Relaxed surfaces of CdF2 (P42/mnm)

Miller indices refer to the conventional cell with roughly a = 5.2 Å, c = 3.5 Å. A slab's termination, or an adsorbate's site, needn't be the most stable one. Unless it was free, the lattice is the bulk crystal's, which may come from another functional.

A (110) slab (8 Cd and 16 F atoms), relaxed in r2SCAN+rVV10:
24
Lattice="3.5132 0 0 0 7.1727 0 0 0 27.9107" pbc="T T F"
F 0 0 7.111
Cd 1.757 0 8.335
F 1.757 2.271 8.522
F 1.757 4.902 8.522
Cd 0 3.586 8.745
F 0 0 9.826
F 0 3.586 10.917
Cd 0 0 12.003
F 1.757 1.394 12.133
F 1.757 5.779 12.133
Cd 1.757 3.586 12.337
F 0 3.586 13.691
F 0 0 14.219
Cd 1.757 0 15.574
F 1.757 2.192 15.778
F 1.757 4.981 15.778
Cd 0 3.586 15.908
F 0 0 16.994
F 0 3.586 18.084
Cd 0 0 19.166
F 1.757 1.315 19.388
F 1.757 5.857 19.388
Cd 1.757 3.586 19.575
F 0 3.586 20.8

A (100) slab (6 Cd and 12 F atoms), relaxed in r2SCAN+rVV10:
18
Lattice="3.5132 0 0 0 5.0719 0 0 0 29.0195" pbc="T T F"
F 0 3.446 7.506
Cd 1.757 2.58 8.385
F 0 1.321 9.063
F 1.757 3.916 10.151
Cd 0 0.043 10.854
F 1.757 1.249 11.535
F 0 3.781 12.608
Cd 1.757 2.578 13.291
F 0 1.374 13.973
F 1.757 3.91 15.047
Cd 0 0.042 15.728
F 1.757 1.245 16.412
F 0 3.785 17.485
Cd 1.757 2.579 18.166
F 0 1.38 18.869
F 1.757 3.856 19.957
Cd 0 0.044 20.635
F 1.757 0.91 21.514

A (210) slab (10 Cd and 20 F atoms), relaxed in r2SCAN+rVV10 with the first 12 atoms held:
30
Lattice="3.5132 0 0 0 11.3411 0 0 0 26.3399" pbc="T T F"
Cd 1.757 1.134 11.031
F 1.757 3.222 11.726
F 0 8.377 11.984
Cd 0 4.536 12.165
F 0 0.696 12.345
F 1.757 5.851 12.603
Cd 1.757 7.939 13.299
F 1.757 10.026 13.995
F 0 3.841 14.252
Cd 0 0 14.433
F 0 7.501 14.613
F 1.757 1.315 14.871
F 1.757 2.005 6.842
F 0 5.044 7.646
Cd 0 2.655 7.872
Cd 1.757 5.585 8.887
F 1.757 7.872 9.048
F 1.757 3.395 9.155
F 0 1.176 9.654
Cd 0 8.974 9.895
F 0 5.81 10.3
F 1.757 10.236 10.338
Cd 1.757 3.398 15.649
F 1.757 5.585 16.382
F 0 10.466 16.474
Cd 0 6.845 16.684
F 0 3.081 16.873
F 1.757 8.026 17.399
Cd 1.757 10.24 17.885
F 0 10.275 19.094

A (310) slab (14 Cd and 28 F atoms), relaxed in r2SCAN+rVV10 with the first 18 atoms held:
42
Lattice="3.5132 0 0 0 16.0387 0 0 0 27.4664" pbc="T T F"
F 0 11.847 11.382
F 1.757 9.259 11.637
F 1.757 1.968 12.002
F 0 15.419 12.257
Cd 0 3.208 12.621
Cd 1.757 11.227 12.621
F 0 7.035 12.986
F 1.757 4.447 13.241
F 1.757 13.195 13.605
F 0 10.607 13.861
Cd 1.757 6.415 14.225
Cd 0 14.435 14.225
F 0 2.224 14.59
F 1.757 15.674 14.845
F 1.757 8.384 15.209
F 0 5.796 15.465
Cd 1.757 1.604 15.829
Cd 0 9.623 15.829
F 1.757 1.671 6.948
Cd 0 2.084 8.087
F 0 4.498 8.257
F 1.757 11.801 8.661
Cd 0 12.821 9.386
F 1.757 2.608 9.485
F 0 0.367 9.602
Cd 1.757 4.794 9.566
F 1.757 14.049 10.023
F 1.757 7.06 10.063
Cd 1.757 0.037 10.935
F 0 4.816 10.997
Cd 0 7.979 11.042
F 0 13.425 16.199
F 1.757 10.786 16.562
F 1.757 3.684 16.822
F 0 1.258 17.072
Cd 0 4.799 17.407
Cd 1.757 12.824 17.481
F 0 8.435 17.704
F 1.757 5.862 18.311
F 0 12.514 18.671
Cd 1.757 7.982 19.071
F 0 7.884 20.273

A (110) slab (12 Cd and 24 F atoms), relaxed in r2SCAN+rVV10 with the first 12 atoms held:
36
Lattice="3.5132 0 0 0 7.1727 0 0 0 35.0834" pbc="T T F"
F 0 0 14.363
Cd 1.757 0 15.749
F 1.757 2.201 15.749
Cd 0 3.586 15.749
F 1.757 4.972 15.749
F 0 0 17.134
F 0 3.586 17.949
Cd 0 0 19.335
F 1.757 1.386 19.335
Cd 1.757 3.586 19.335
F 1.757 5.787 19.335
F 0 3.586 20.721
F 0 0 7.225
Cd 1.757 0 8.455
F 1.757 2.273 8.466
F 1.757 4.899 8.466
Cd 0 3.586 8.633
F 0 0 9.945
F 0 3.586 10.807
Cd 0 0 12.138
F 1.757 1.393 12.175
Cd 1.757 3.586 12.206
F 1.757 5.78 12.175
F 0 3.586 13.562
F 0 0 21.521
Cd 1.757 0 22.877
F 1.757 2.194 22.908
Cd 0 3.586 22.945
F 1.757 4.979 22.908
F 0 0 24.277
F 0 3.586 25.139
Cd 0 0 26.451
F 1.757 1.313 26.617
Cd 1.757 3.586 26.628
F 1.757 5.86 26.617
F 0 3.586 27.859
